Relaxed structures from a DFT study of the aqueous cleavage of the Si-O bond of Si(OH)3-OH by F⁻ with NH4⁺; 3 further explicit waters, its parts already together

They can include metastable forms and fragments. Learned potentials proposed many of the starting structures.

The reactants' complex (1 F, 14 H, 1 N, 7 O and 1 Si atoms, singlet), relaxed in B3LYP-D4 in a continuum of water:
24
pbc="F F F"
O 0.296 0.705 -2.094
Si 0.285 -0.924 -1.911
O 1.716 -1.495 -1.376
O -0.899 -1.387 -0.879
O -0.05 -1.607 -3.363
F 2.414 -0.382 0.829
N 0.084 -1.104 1.866
O -1.014 1.555 1.603
O -2.723 0.456 -0.238
O 1.292 1.837 0.181
H 0.651 1.228 -1.332
H 2.065 -1.097 -0.522
H -1.637 -0.74 -0.696
H 0.571 -1.464 -4.093
H -0.408 -0.216 2.074
H 1.078 -0.875 1.587
H 0.057 -1.734 2.673
H -0.377 -1.534 1.048
H -0.185 1.819 1.132
H -1.244 2.293 2.187
H -2.197 0.917 0.46
H -3.5 0.099 0.22
H 1.889 2.6 0.162
H 1.837 1.05 0.482

The products' complex (1 F, 14 H, 1 N, 7 O and 1 Si atoms, singlet), relaxed in B3LYP-D4 in a continuum of water:
24
pbc="F F F"
O -0.246 1.029 -1.472
Si -1.678 0.403 -1.276
O -1.828 -1.212 -1.496
O -2.292 0.827 0.209
O -0.471 -2.792 0.217
F -2.743 0.987 -2.362
N 1.916 -0.448 -0.998
O 0.885 2.769 0.162
O 1.104 -1.075 1.662
O -0.273 1.196 2.12
H 1.053 0.142 -1.256
H -1.315 -1.806 -0.885
H -3.134 0.429 0.479
H 0.138 -3.387 -0.247
H 1.961 -1.287 -1.584
H 2.774 0.096 -1.131
H 0.417 2.174 -0.498
H 1.825 -0.726 -0.001
H 0.107 -2.225 0.784
H 0.464 3.636 0.07
H 1.587 -1.355 2.453
H 0.611 -0.244 1.91
H 0.216 1.843 1.556
H -1.078 1.024 1.584

An intermediate (1 F, 14 H, 1 N, 7 O and 1 Si atoms, singlet), relaxed in B3LYP-D4 in a continuum of water:
24
pbc="F F F"
O 0.179 -0.627 -1.848
Si -1.447 -0.485 -1.403
O -2.641 -1.471 -2.061
O -1.906 0.735 -0.323
O -1.16 -1.618 -0.111
F -1.67 0.649 -2.736
N 2.254 -0.196 -0.006
O 1.708 2.484 0.782
O 0.541 -1.35 1.934
O -0.449 1.286 1.946
H 1.556 -0.377 -0.764
H -3.057 -1.089 -2.847
H -2.147 1.562 -0.767
H -0.104 -1.52 1.19
H 1.951 -0.741 0.822
H 3.193 -0.476 -0.302
H 0.392 -0.087 -2.623
H 2.231 0.818 0.242
H -1.98 -1.936 0.292
H 2.268 2.889 1.462
H 0.459 -2.097 2.543
H -0.083 0.401 2.159
H 0.917 2.134 1.271
H -1.008 1.111 1.15
